Relaxed point defects in InNbO3 (R-3)

Each is one defect in a periodic cell, named by the atoms that it adds and removes. Nearby atoms may have rearranged, and its site needn't be the most stable one. Unless it was free, the lattice is the bulk crystal's, which may come from another functional.

O in place of one In atom (In11Nb12O37, charge -1), loosely relaxed in r2SCAN+rVV10:
60
Lattice="5.2734 -9.1338 0 -2.6367 -7.6115 6.9787 -7.9101 -1.5223 -6.9787" pbc="T T T"
O -4.327 -7.688 -5.905
O -6.839 -3.395 -5.748
In -5.25 -6.022 -4.452
In -2.63 -13.751 -2.61
In -5.319 -9.094 -2.627
In 0.147 -9.157 -2.548
In -2.561 -4.502 -2.528
O -5.954 -13.731 -1.163
O -3.591 -11.992 -1.236
O -6.311 -10.809 -1.177
O -0.951 -10.831 -1.216
O -3.3 -9.16 -1.232
O -0.907 -7.433 -1.155
O -3.589 -6.244 -1.183
O 1.66 -6.224 -1.184
O -5.893 -4.61 -1.186
O -3.629 -15.393 -1.127
O -6.253 -7.412 -1.127
O -0.652 -4.561 -1.096
O -8.667 -9.147 -1.001
O -3.481 -2.829 -1.01
O 1.971 -9.167 -0.907
O -0.968 -1.588 -0.911
Nb -5.274 -12.162 -0.292
Nb -2.613 -7.648 -0.269
Nb 0.047 -12.174 -0.245
Nb 2.657 -7.508 -0.209
Nb -7.903 -7.597 -0.119
Nb 0.022 -3.009 -0.096
Nb -2.617 -10.68 0.073
Nb -5.235 -6.09 0.118
Nb -5.212 -15.207 0.22
Nb -7.908 -10.652 0.238
Nb -0.016 -6.075 0.173
Nb 2.641 -10.637 0.442
O -1.673 -12.086 0.99
O -4.298 -10.79 1.005
O -1.912 -9.14 1.006
O -4.232 -7.483 1.041
O -1.616 -15.366 1.116
O 0.724 -13.697 1.074
O -4.537 -13.607 1.056
O -6.835 -12.023 1.092
O 0.812 -10.906 1.145
O -7.119 -9.108 1.107
O 1.051 -7.411 1.105
O -1.678 -6.286 1.089
O 0.712 -4.578 1.139
O -4.15 -16.412 1.21
O 3.645 -8.98 1.18
O -1.66 -2.984 1.181
O 2.675 -9.559 2.165
In -2.622 -13.679 2.485
In -5.178 -9.137 2.487
In 0.058 -9.116 2.54
In -2.694 -4.659 2.569
In -0.009 -12.085 4.395
In -2.619 -7.678 4.517
O 1.747 -15.093 5.924
O -0.97 -10.445 5.866

O in place of one In atom (In11Nb12O37, charge -3), loosely relaxed in r2SCAN+rVV10:
60
Lattice="5.2734 -9.1338 0 -2.6367 -7.6115 6.9787 -7.9101 -1.5223 -6.9787" pbc="T T T"
O -4.333 -7.845 -5.786
O -6.81 -3.425 -5.718
In -5.334 -6.036 -4.326
O -2.599 -10.716 -3.596
In -4.459 -9.668 -3.402
In -0.796 -9.581 -3.352
In -2.553 -12.819 -3.219
In -2.599 -4.542 -2.499
O -3.249 -9.161 -1.153
O -6.298 -7.316 -1.175
O -1.027 -7.31 -1.159
O -5.81 -4.544 -1.191
O -3.787 -15.492 -1.147
O -3.624 -11.973 -1.111
O -6.361 -10.939 -1.119
O -0.997 -10.858 -1.12
O 2.119 -9.201 -1.12
O -3.609 -6.204 -1.137
O 1.653 -6.21 -1.076
O -0.696 -4.539 -1.064
O -6.041 -13.754 -1.024
O -8.709 -9.183 -1.007
O -3.506 -2.877 -1.043
O -0.908 -1.618 -0.957
Nb -5.285 -12.193 -0.161
Nb 0.035 -12.159 -0.174
Nb -7.925 -7.564 -0.238
Nb -2.662 -7.625 -0.199
Nb 2.596 -7.64 -0.161
Nb 0.052 -3.043 -0.039
Nb -2.632 -10.666 0.146
Nb -5.3 -6.056 0.079
Nb -0.064 -6.107 0.15
Nb -7.867 -10.65 0.216
Nb -5.27 -15.265 0.262
Nb 2.668 -10.621 0.255
O -4.321 -7.46 1.048
O -1.699 -15.326 1.063
O -4.558 -13.675 1.137
O 0.663 -13.686 1.133
O -1.639 -12.032 1.11
O -4.312 -10.794 1.107
O -7.146 -9.079 1.08
O -1.941 -9.106 1.102
O 0.904 -7.516 1.071
O -1.713 -6.265 1.149
O -4.159 -16.464 1.225
O -6.841 -11.98 1.214
O 0.949 -10.821 1.151
O 0.671 -4.609 1.176
O -1.62 -2.876 1.224
O 3.142 -9.069 1.258
In -2.622 -13.726 2.543
In -5.264 -9.078 2.533
In -0.009 -9.117 2.569
In -2.682 -4.577 2.589
In 0.009 -12.167 4.506
In -2.661 -7.62 4.542
O 1.686 -15.098 5.949
O -0.96 -10.497 5.9

Nb in place of one O atom (In12Nb13O35, charge +1), loosely relaxed in r2SCAN+rVV10:
60
Lattice="5.2734 -9.1338 0 -2.6367 -7.6115 6.9787 -7.9101 -1.5223 -6.9787" pbc="T T T"
O -6.934 -3.179 -6.021
O -4.237 -7.996 -5.794
In -2.669 -10.763 -4.694
In -5.958 -5.414 -4.167
In -5.108 -8.186 -3.385
In -0.055 -9.289 -2.484
In -2.647 -4.7 -2.537
In -2.769 -13.471 -2.203
Nb -4.198 -10.805 -1.972
O -1.024 -1.742 -1.266
O -6.032 -10.797 -1.234
O -8.584 -9.154 -1.239
O 1.916 -9.158 -1.157
O -6.23 -7.362 -1.232
O -0.647 -4.619 -1.184
O -3.688 -2.9 -1.16
O -3.594 -15.333 -1.087
O -3.351 -9.261 -1.083
O -0.927 -7.583 -1.06
O -3.612 -6.34 -1.103
O 1.657 -6.246 -1.144
O -1.127 -10.887 -0.98
O -6.073 -4.606 -1.029
O -5.971 -13.699 -0.92
Nb 0.04 -3.002 -0.262
Nb -7.865 -7.665 -0.247
Nb 2.64 -7.616 -0.191
Nb -0.018 -12.246 -0.064
Nb -7.745 -10.729 -0.096
Nb -2.587 -7.737 -0.064
Nb 2.616 -10.705 0.033
Nb -5.23 -6.178 0.112
Nb -0.008 -6.067 0.109
Nb -5.26 -15.281 0.184
Nb -5.338 -12.235 0.238
Nb -2.605 -10.68 0.449
O -7.12 -9.189 0.928
O -4.275 -16.759 1.043
O 3.375 -9.186 1.004
O -1.611 -2.892 1.001
O -1.622 -15.548 1.124
O 0.748 -13.747 1.09
O 0.988 -10.845 1.102
O -4.28 -7.56 1.114
O 1.042 -7.406 1.119
O -1.689 -6.222 1.056
O 0.653 -4.518 1.068
O -4.492 -13.804 1.229
O -1.618 -12.128 1.271
O -7.075 -12.018 1.271
O -1.892 -9.064 1.324
O -4.292 -10.923 1.398
In -2.556 -4.52 2.48
In -2.547 -13.921 2.619
In 0.182 -9.107 2.574
In -5.458 -9.031 2.58
In 0.17 -12.31 4.437
In -2.621 -7.557 4.353
O 1.666 -14.985 5.799
O -0.879 -10.535 5.757

Nb in place of one O atom (In12Nb13O35, charge +3), loosely relaxed in r2SCAN+rVV10:
60
Lattice="5.2734 -9.1338 0 -2.6367 -7.6115 6.9787 -7.9101 -1.5223 -6.9787" pbc="T T T"
O -6.927 -3.098 -6.097
O -4.361 -7.739 -5.975
In -2.687 -10.779 -4.713
In -5.377 -6.068 -4.739
In -4.991 -8.093 -2.751
In -2.654 -4.724 -2.56
In -0.138 -9.265 -2.469
Nb -4.12 -10.776 -1.939
In -2.844 -13.409 -1.808
O -8.547 -9.14 -1.254
O -1.039 -1.719 -1.285
O -5.98 -10.773 -1.177
O 1.846 -9.159 -1.155
O -3.76 -6.571 -1.17
O 1.562 -6.274 -1.249
O -0.696 -4.568 -1.193
O -3.641 -2.908 -1.18
O -3.591 -15.349 -1.12
O -6.302 -7.375 -1.149
O -6.07 -4.619 -1.057
O -5.919 -13.672 -1.039
O -0.996 -7.575 -1.033
O -1.091 -10.861 -0.896
O -3.31 -9.321 -0.912
Nb -7.759 -10.695 -0.194
Nb 2.532 -7.591 -0.223
Nb 0.04 -2.947 -0.25
Nb 0.047 -12.243 -0.118
Nb -7.932 -7.692 -0.106
Nb -5.339 -15.295 -0.034
Nb 2.642 -10.659 0.029
Nb -0.061 -6.02 0.024
Nb -2.596 -7.725 0.06
Nb -5.24 -12.265 0.228
Nb -5.265 -6.184 0.185
Nb -2.541 -10.719 0.589
O -4.381 -16.736 1.005
O 0.786 -13.757 1.05
O -7.175 -9.206 0.978
O 3.35 -9.105 0.987
O -1.733 -6.151 1.025
O 0.728 -4.501 1
O -1.556 -2.819 1.029
O -4.46 -13.82 1.107
O -7.034 -12.044 1.115
O 1.031 -10.892 1.101
O 1.007 -7.352 1.072
O -1.661 -15.543 1.171
O -4.294 -7.509 1.221
O -1.59 -12.194 1.298
O -4.275 -10.961 1.447
O -1.912 -9.053 1.423
In -2.569 -4.44 2.494
In 0.324 -9.054 2.606
In -2.657 -13.963 2.676
In -5.493 -9.068 2.652
In 0.121 -12.275 4.337
In -2.604 -7.58 4.289
O 1.609 -15.013 5.739
O -0.883 -10.501 5.718

Nb in place of one O atom (In12Nb13O35, charge -1), loosely relaxed in r2SCAN+rVV10:
60
Lattice="5.2734 -9.1338 0 -2.6367 -7.6115 6.9787 -7.9101 -1.5223 -6.9787" pbc="T T T"
O -6.901 -3.188 -5.95
O -4.213 -7.99 -5.805
In -2.611 -10.675 -4.696
In -5.879 -5.368 -4.169
In -5.142 -8.223 -3.5
In -0.033 -9.269 -2.488
In -2.618 -4.68 -2.499
In -2.723 -13.451 -2.22
Nb -4.222 -10.807 -2.077
O -6.267 -7.35 -1.29
O -3.608 -15.337 -1.161
O -6.031 -10.769 -1.21
O -8.592 -9.187 -1.196
O -0.99 -1.751 -1.188
O -3.413 -9.246 -1.142
O 1.882 -9.188 -1.084
O -3.564 -6.327 -1.122
O 1.643 -6.289 -1.11
O -6.008 -4.571 -1.103
O -0.648 -4.62 -1.123
O -3.628 -2.928 -1.105
O -0.927 -7.587 -1.029
O -6.052 -13.696 -0.928
O -0.957 -10.783 -0.936
Nb -7.89 -7.674 -0.213
Nb 2.657 -7.637 -0.117
Nb 0.069 -3.018 -0.136
Nb -5.274 -15.195 0.05
Nb -0.044 -12.201 0.008
Nb -7.684 -10.761 -0.043
Nb 2.618 -10.741 0.041
Nb -2.604 -7.848 0.018
Nb -5.214 -6.16 -0.045
Nb -0.04 -6.112 0.101
Nb -5.18 -12.135 0.206
Nb -2.764 -10.781 0.232
O -7.106 -9.145 0.946
O -4.273 -16.712 1.007
O 3.393 -9.193 1.029
O -1.618 -15.515 1.055
O -4.432 -13.788 1.138
O 0.726 -13.778 1.075
O -1.705 -12.214 1.141
O -4.316 -7.551 1.055
O -1.692 -6.288 1.103
O 0.66 -4.55 1.11
O -1.597 -2.901 1.076
O 1.024 -10.904 1.192
O 1.056 -7.402 1.183
O -7.017 -11.953 1.348
O -1.964 -9.134 1.341
O -4.422 -10.672 1.396
In -2.52 -13.965 2.539
In -2.647 -4.581 2.476
In 0.039 -9.142 2.576
In -5.393 -8.959 2.569
In -2.636 -7.626 4.392
In 0.095 -12.312 4.477
O 1.643 -15.025 5.783
O -0.873 -10.552 5.83

Nb in place of one O atom (In12Nb13O35, charge -3, atomic moments summing to 1.6 μB), loosely relaxed in r2SCAN+rVV10:
60
Lattice="5.2734 -9.1338 0 -2.6367 -7.6115 6.9787 -7.9101 -1.5223 -6.9787" pbc="T T T"
O -6.964 -3.108 -5.869
O -4.207 -8.015 -5.809
In -2.631 -10.644 -4.639
In -5.911 -5.436 -4.114
In -5.118 -8.241 -3.595
In -0.038 -9.274 -2.469
In -2.596 -4.697 -2.464
In -2.763 -13.336 -2.341
Nb -4.316 -10.765 -2.112
O -6.126 -10.811 -1.256
O -6.272 -7.347 -1.258
O -8.648 -9.181 -1.164
O -3.336 -9.217 -1.181
O -0.942 -1.727 -1.176
O -3.62 -15.348 -1.135
O 1.868 -9.2 -1.065
O -3.551 -6.318 -1.104
O 1.656 -6.287 -1.122
O -5.942 -4.556 -1.11
O -0.678 -4.612 -1.089
O -3.609 -2.926 -1.099
O -0.918 -7.567 -1.02
O -6.09 -13.717 -0.913
O -0.913 -10.777 -0.926
Nb -7.877 -7.703 -0.179
Nb 2.663 -7.653 -0.124
Nb -5.214 -6.132 -0.059
Nb 0.163 -2.972 -0.119
Nb -0.036 -12.196 0.04
Nb -7.774 -10.818 -0.013
Nb 2.657 -10.775 0.047
Nb -5.243 -15.184 0.061
Nb -2.808 -10.82 0.131
Nb -2.598 -7.869 0.052
Nb -0.039 -6.087 0.072
Nb -5.247 -12.104 0.197
O -7.065 -9.137 0.93
O -4.268 -16.698 1.049
O 3.426 -9.197 1.009
O -4.319 -7.561 1.046
O -1.613 -15.47 1.063
O 0.764 -13.776 1.105
O -1.72 -12.25 1.097
O -1.666 -6.3 1.125
O 0.702 -4.53 1.1
O -1.605 -2.932 1.074
O -4.48 -13.789 1.168
O 1.052 -10.901 1.206
O 1.073 -7.383 1.187
O -4.438 -10.656 1.345
O -1.941 -9.176 1.302
O -7.103 -11.974 1.418
In -2.536 -13.938 2.523
In -5.394 -8.984 2.54
In -2.619 -4.549 2.486
In 0.036 -9.142 2.573
In -2.619 -7.617 4.404
In 0.12 -12.332 4.466
O -0.834 -10.653 5.736
O 1.639 -15.042 5.782

Nb in place of one O atom (In12Nb13O35, charge +2, atomic moments summing to 0.8 μB), loosely relaxed in r2SCAN+rVV10:
60
Lattice="5.2734 -9.1338 0 -2.6367 -7.6115 6.9787 -7.9101 -1.5223 -6.9787" pbc="T T T"
O -6.913 -3.119 -6.082
O -4.358 -7.745 -5.914
In -2.639 -10.764 -4.677
In -5.405 -6.012 -4.694
In -5.019 -8.13 -2.79
In -2.636 -4.704 -2.568
In -0.085 -9.247 -2.475
Nb -4.122 -10.824 -1.95
In -2.871 -13.448 -1.887
O -1.031 -1.704 -1.263
O -6 -10.788 -1.225
O -8.579 -9.162 -1.25
O -6.317 -7.372 -1.175
O -3.762 -6.572 -1.192
O 1.579 -6.281 -1.218
O -0.687 -4.568 -1.197
O -3.641 -2.896 -1.178
O -3.615 -15.361 -1.134
O 1.871 -9.152 -1.127
O -6.083 -4.617 -1.071
O -5.943 -13.673 -1.017
O -3.279 -9.322 -0.953
O -0.98 -7.561 -1.05
O -1.106 -10.883 -0.925
Nb -7.736 -10.726 -0.168
Nb 2.562 -7.588 -0.17
Nb 0.05 -2.947 -0.241
Nb 0.038 -12.251 -0.129
Nb -7.958 -7.708 -0.145
Nb -5.324 -15.239 0.041
Nb -2.61 -7.722 0.012
Nb -0.06 -6.027 0.022
Nb 2.639 -10.659 0.052
Nb -5.214 -12.199 0.18
Nb -5.288 -6.193 0.163
Nb -2.54 -10.716 0.573
O -4.355 -16.72 1.015
O 0.782 -13.769 1.029
O -7.148 -9.196 0.952
O 3.345 -9.117 1.033
O -1.743 -6.158 1.009
O 0.714 -4.501 1.005
O -1.563 -2.835 1.031
O -4.447 -13.805 1.117
O -7.023 -12.044 1.143
O 1.014 -10.89 1.1
O 0.995 -7.347 1.097
O -1.669 -15.535 1.151
O -4.31 -7.525 1.186
O -1.572 -12.179 1.298
O -1.92 -9.043 1.391
O -4.252 -10.963 1.469
In -2.574 -4.47 2.484
In -5.486 -9.06 2.634
In 0.275 -9.056 2.604
In -2.638 -13.945 2.653
In -2.661 -7.54 4.33
In 0.135 -12.301 4.376
O -0.879 -10.527 5.726
O 1.613 -15.003 5.795

Nb in place of one O atom (In12Nb13O35, charge -2, atomic moments summing to 0.7 μB), loosely relaxed in r2SCAN+rVV10:
60
Lattice="5.2734 -9.1338 0 -2.6367 -7.6115 6.9787 -7.9101 -1.5223 -6.9787" pbc="T T T"
O -6.915 -3.172 -5.954
O -4.209 -8.005 -5.804
In -2.602 -10.682 -4.664
In -5.885 -5.418 -4.111
In -5.149 -8.24 -3.532
In -0.036 -9.257 -2.49
In -2.614 -4.674 -2.494
In -2.743 -13.382 -2.303
Nb -4.273 -10.792 -2.116
O -6.278 -7.341 -1.293
O -3.622 -15.336 -1.165
O -6.063 -10.762 -1.199
O -8.602 -9.183 -1.193
O -3.359 -9.238 -1.192
O -0.987 -1.761 -1.185
O 1.882 -9.193 -1.076
O -3.564 -6.322 -1.122
O 1.652 -6.285 -1.101
O -5.993 -4.567 -1.1
O -0.643 -4.62 -1.116
O -3.619 -2.932 -1.097
O -0.92 -7.564 -1.031
O -6.069 -13.699 -0.918
O -0.935 -10.791 -0.939
Nb -7.894 -7.667 -0.223
Nb 2.669 -7.644 -0.116
Nb -5.214 -6.151 -0.052
Nb 0.071 -3.02 -0.119
Nb -0.045 -12.211 0.023
Nb -7.689 -10.764 -0.015
Nb 2.618 -10.744 0.045
Nb -2.609 -7.869 0.01
Nb -5.262 -15.191 0.059
Nb -0.038 -6.117 0.112
Nb -5.188 -12.127 0.195
Nb -2.772 -10.791 0.18
O -4.27 -16.704 1.01
O 3.416 -9.196 1.019
O -7.111 -9.133 0.952
O -4.326 -7.569 1.033
O -1.618 -15.502 1.051
O -4.443 -13.789 1.146
O 0.744 -13.785 1.093
O -1.7 -12.21 1.136
O -1.687 -6.292 1.111
O 0.658 -4.55 1.123
O -1.596 -2.906 1.087
O 1.038 -10.903 1.206
O 1.06 -7.408 1.189
O -1.958 -9.149 1.324
O -7.024 -11.944 1.379
O -4.409 -10.672 1.37
In -2.524 -13.95 2.531
In -2.633 -4.577 2.487
In 0.025 -9.16 2.584
In -5.391 -8.977 2.562
In -2.64 -7.631 4.399
In 0.091 -12.305 4.494
O 1.64 -15.025 5.776
O -0.871 -10.56 5.846

Nb in place of one O atom (In12Nb13O35, charge -4, atomic moments summing to 0.7 μB), loosely relaxed in r2SCAN+rVV10:
60
Lattice="5.2734 -9.1338 0 -2.6367 -7.6115 6.9787 -7.9101 -1.5223 -6.9787" pbc="T T T"
O -4.191 -8.036 -5.791
O -6.961 -3.025 -5.798
In -2.626 -10.621 -4.585
In -5.903 -5.438 -4.104
In -5.205 -8.285 -3.68
In -0.003 -9.278 -2.459
In -2.615 -4.651 -2.476
In -2.809 -13.314 -2.352
Nb -4.349 -10.757 -2.096
O -6.159 -10.843 -1.254
O -3.379 -9.212 -1.181
O -6.289 -7.337 -1.245
O -3.63 -15.376 -1.121
O -8.677 -9.179 -1.137
O 1.88 -9.201 -1.051
O -3.536 -6.304 -1.106
O 1.649 -6.306 -1.136
O -0.685 -4.626 -1.122
O -5.918 -4.544 -1.134
O -3.595 -2.909 -1.098
O -0.913 -1.702 -1.139
O -0.913 -7.593 -1.023
O -6.089 -13.736 -0.925
O -0.912 -10.768 -0.928
Nb -7.861 -7.732 -0.102
Nb 2.636 -7.666 -0.101
Nb -5.214 -6.121 -0.1
Nb 0.256 -2.937 -0.094
Nb -5.237 -15.196 0.04
Nb -0.012 -12.18 0.041
Nb -7.89 -10.856 -0.047
Nb -0.06 -6.053 0.004
Nb -2.8 -10.807 0.13
Nb 2.714 -10.803 0.09
Nb -2.601 -7.88 0.061
Nb -5.231 -12.112 0.166
O -7.063 -9.133 0.959
O -4.315 -7.548 1.038
O -4.248 -16.674 1.095
O -1.6 -15.451 1.071
O -4.467 -13.772 1.138
O 0.758 -13.77 1.094
O -1.709 -12.239 1.087
O 3.401 -9.201 1.052
O -1.656 -6.311 1.11
O 0.719 -4.525 1.073
O -1.612 -2.956 1.105
O 1.054 -10.901 1.214
O 1.093 -7.353 1.209
O -7.104 -11.994 1.334
O -1.952 -9.182 1.329
O -4.429 -10.675 1.351
In -2.529 -13.915 2.504
In -5.378 -8.991 2.527
In -2.618 -4.601 2.505
In 0.047 -9.128 2.581
In 0.122 -12.362 4.441
In -2.637 -7.601 4.429
O -0.809 -10.685 5.615
O 1.635 -15.054 5.801

Nb in place of one In atom (In11Nb13O36, charge +4), loosely relaxed in r2SCAN+rVV10:
60
Lattice="5.2734 -9.1338 0 -2.6367 -7.6115 6.9787 -7.9101 -1.5223 -6.9787" pbc="T T T"
O -4.332 -7.804 -6.002
O -7.036 -2.956 -5.945
Nb -2.657 -10.643 -5.184
In -5.314 -6.132 -4.452
In -2.757 -4.67 -2.573
In -4.28 -10.426 -2.541
In -0.422 -9.28 -2.473
In -2.501 -13.544 -2.388
O -8.575 -9.087 -1.27
O -1.021 -1.756 -1.284
O -6.079 -10.812 -1.167
O -6.21 -7.281 -1.162
O 1.575 -6.196 -1.227
O -3.604 -15.291 -1.062
O -5.954 -13.593 -1.089
O 1.888 -9.139 -1.117
O -1.014 -7.474 -1.067
O -0.76 -4.602 -1.131
O -3.664 -2.952 -1.102
O -3.291 -9.213 -0.976
O -3.634 -6.192 -0.987
O -3.634 -11.898 -0.917
O -1.027 -10.805 -0.854
O -5.994 -4.515 -0.917
Nb -7.747 -10.579 -0.279
Nb 2.548 -7.486 -0.287
Nb -5.381 -15.143 -0.182
Nb 2.599 -10.737 -0.185
Nb -7.77 -7.567 -0.238
Nb -0.046 -3.115 -0.177
Nb -2.718 -7.609 -0.043
Nb -0.091 -6.11 0.143
Nb -0.024 -12.152 0.17
Nb -5.268 -6.033 0.237
Nb -5.243 -12.183 0.299
Nb -2.601 -10.622 0.433
O 3.609 -9.098 0.938
O -7.253 -9.112 0.957
O -1.584 -2.764 1.046
O -4.465 -16.772 1.064
O -7.012 -11.916 1.062
O 1.105 -10.808 1.144
O 1.041 -7.419 1.06
O 0.669 -4.518 1.066
O -1.714 -15.476 1.169
O -4.648 -13.785 1.184
O -4.338 -7.493 1.173
O -1.689 -6.259 1.17
O 0.704 -13.685 1.293
O -1.954 -9.052 1.288
O -1.623 -12.011 1.388
O -4.326 -10.835 1.399
In -5.574 -8.986 2.622
In 0.172 -9.032 2.596
In -2.519 -4.378 2.612
In -2.725 -13.9 2.723
In -2.634 -7.677 4.234
In 0.043 -12.083 4.315
O 1.622 -14.962 5.669
O -0.979 -10.422 5.844

Nb in place of one In atom (In11Nb13O36, charge +3, atomic moments summing to 0.8 μB), loosely relaxed in r2SCAN+rVV10:
60
Lattice="5.2734 -9.1338 0 -2.6367 -7.6115 6.9787 -7.9101 -1.5223 -6.9787" pbc="T T T"
O -4.324 -7.809 -5.949
O -6.994 -3.02 -5.934
Nb -2.612 -10.669 -5.203
In -5.327 -6.085 -4.44
In -4.252 -10.443 -2.592
In -2.756 -4.617 -2.563
In -0.22 -9.245 -2.479
In -2.528 -13.586 -2.415
O -1.041 -1.754 -1.28
O -6.083 -10.817 -1.172
O -8.596 -9.09 -1.248
O -6.229 -7.279 -1.156
O 1.578 -6.203 -1.162
O -3.623 -15.313 -1.059
O -5.963 -13.61 -1.074
O 1.839 -9.13 -1.1
O -1.009 -7.443 -1.069
O -0.755 -4.591 -1.128
O -3.656 -2.92 -1.091
O -3.309 -9.207 -1.001
O -3.652 -6.191 -1.015
O -3.624 -11.913 -0.941
O -1.031 -10.806 -0.901
O -6.01 -4.523 -0.934
Nb -7.745 -10.596 -0.282
Nb -5.389 -15.171 -0.152
Nb -7.782 -7.571 -0.218
Nb 2.543 -7.523 -0.196
Nb -0.051 -3.084 -0.193
Nb 2.602 -10.687 -0.105
Nb -2.704 -7.603 -0.096
Nb -0.02 -12.154 0.099
Nb -0.084 -6.084 0.164
Nb -5.268 -6.042 0.246
Nb -5.232 -12.201 0.27
Nb -2.596 -10.622 0.4
O 3.55 -9.092 0.909
O -7.237 -9.125 0.953
O -4.439 -16.741 1.095
O -6.998 -11.927 1.053
O 1.007 -7.416 1.112
O 0.655 -4.501 1.078
O -1.576 -2.751 1.07
O -1.711 -15.473 1.178
O -4.63 -13.778 1.186
O 1.078 -10.806 1.156
O -4.326 -7.481 1.164
O -1.714 -6.235 1.156
O 0.7 -13.677 1.267
O -1.955 -9.041 1.251
O -1.605 -11.977 1.366
O -4.318 -10.834 1.367
In 0.109 -9.081 2.602
In -5.527 -9.027 2.599
In -2.526 -4.4 2.595
In -2.732 -13.882 2.728
In -2.651 -7.642 4.241
In 0.027 -12.171 4.346
O 1.588 -14.945 5.69
O -0.978 -10.437 5.827

In in place of one O atom (In13Nb12O35, charge +1), loosely relaxed in r2SCAN+rVV10:
60
Lattice="5.2734 -9.1338 0 -2.6367 -7.6115 6.9787 -7.9101 -1.5223 -6.9787" pbc="T T T"
O -4.252 -7.708 -6.015
O -7.033 -3.13 -5.935
In -2.635 -10.509 -4.804
In -5.227 -6.23 -4.619
In -7.401 -5.246 -2.718
In -0.134 -9.119 -2.515
In -2.763 -4.713 -2.526
In -3.292 -11.719 -2.361
In -5.22 -8.996 -2.446
O -3.595 -15.497 -1.266
O -6.024 -13.614 -1.176
O 1.6 -6.199 -1.187
O -1.069 -1.663 -1.227
O -1.317 -11.021 -1.062
O -8.549 -9.19 -1.094
O 1.87 -9.091 -1.143
O -6.253 -7.41 -1.061
O -5.954 -4.648 -1.06
O -0.756 -4.572 -1.149
O -3.7 -2.845 -1.132
O -6.203 -10.66 -0.985
O -0.968 -7.494 -1.017
O -3.665 -6.307 -1.009
O -3.361 -9.183 -0.921
Nb 2.629 -7.523 -0.257
Nb -0.065 -2.998 -0.263
Nb -5.278 -15.074 -0.195
Nb -0.057 -12.213 -0.119
Nb -5.128 -12.01 -0.1
Nb -7.946 -7.673 -0.064
Nb -2.636 -7.659 -0.026
Nb 2.566 -10.6 0.081
Nb -7.905 -10.713 0.19
Nb -0.025 -6.039 0.159
Nb -5.273 -6.128 0.277
Nb -2.652 -10.659 0.55
O -4.369 -13.651 0.841
O -4.373 -16.557 1.01
O 3.387 -9.064 0.999
O 0.719 -4.476 1.031
O -1.672 -2.813 1.047
O 0.688 -13.656 1.15
O -6.919 -12.084 1.122
O 0.902 -10.739 1.06
O 1.068 -7.342 1.112
O -1.666 -6.161 1.148
O -1.718 -15.432 1.183
O -7.313 -9.138 1.208
O -1.644 -12.107 1.286
O -4.306 -7.452 1.263
O -1.991 -9.003 1.357
O -4.336 -10.867 1.462
In -2.604 -4.43 2.525
In -2.79 -13.82 2.564
In 0.181 -9.008 2.622
In -5.407 -9.085 2.728
In -0.007 -12.101 4.373
In -2.529 -7.587 4.375
O 1.644 -14.996 5.691
O -0.973 -10.446 5.843

In in place of one O atom (In13Nb12O35, charge +3), loosely relaxed in r2SCAN+rVV10:
60
Lattice="5.2734 -9.1338 0 -2.6367 -7.6115 6.9787 -7.9101 -1.5223 -6.9787" pbc="T T T"
O -4.261 -7.728 -6.022
O -7.081 -3.147 -6.016
In -2.685 -10.622 -4.814
In -5.383 -6.368 -4.576
In -7.461 -5.214 -2.68
In -0.163 -9.141 -2.502
In -2.777 -4.64 -2.544
In -5.218 -9.037 -2.386
In -3.311 -11.69 -2.276
O -1.101 -1.704 -1.303
O -5.884 -13.6 -1.152
O 1.893 -9.086 -1.211
O 1.601 -6.205 -1.244
O -0.794 -4.608 -1.177
O -3.726 -2.841 -1.176
O -3.522 -15.461 -1.139
O -1.276 -10.943 -1.052
O -8.527 -9.115 -1.144
O -0.984 -7.465 -1.059
O -6.246 -10.794 -0.983
O -6.197 -7.438 -0.966
O -3.655 -6.258 -1.005
O -5.982 -4.647 -1.01
O -3.328 -9.157 -0.844
Nb 2.642 -7.523 -0.312
Nb -0.113 -3.027 -0.312
Nb -5.223 -15.18 -0.105
Nb -0.038 -12.204 -0.101
Nb -8.041 -10.614 -0.022
Nb 2.573 -10.591 0.016
Nb -2.621 -7.55 -0.025
Nb -7.856 -7.629 0.067
Nb 0.013 -6.051 0.103
Nb -5.458 -12.172 0.152
Nb -5.247 -6.088 0.317
Nb -2.577 -10.564 0.511
O 3.389 -9.066 0.938
O -4.48 -13.706 1.015
O 0.917 -10.723 1.024
O 0.705 -4.478 0.984
O -1.69 -2.825 0.99
O -4.368 -16.617 1.058
O -7.07 -12.149 1.148
O 1.109 -7.343 1.066
O 0.714 -13.611 1.172
O -4.315 -10.928 1.232
O -7.341 -9.191 1.192
O -1.607 -6.222 1.174
O -1.675 -15.441 1.282
O -1.612 -12.023 1.293
O -4.224 -7.377 1.304
O -1.869 -9.046 1.353
In -2.53 -4.426 2.532
In 0.28 -9 2.602
In -2.755 -13.719 2.67
In -5.456 -9.03 2.758
In 0.063 -12.114 4.313
In -2.539 -7.551 4.283
O 1.68 -14.938 5.666
O -1.011 -10.447 5.75
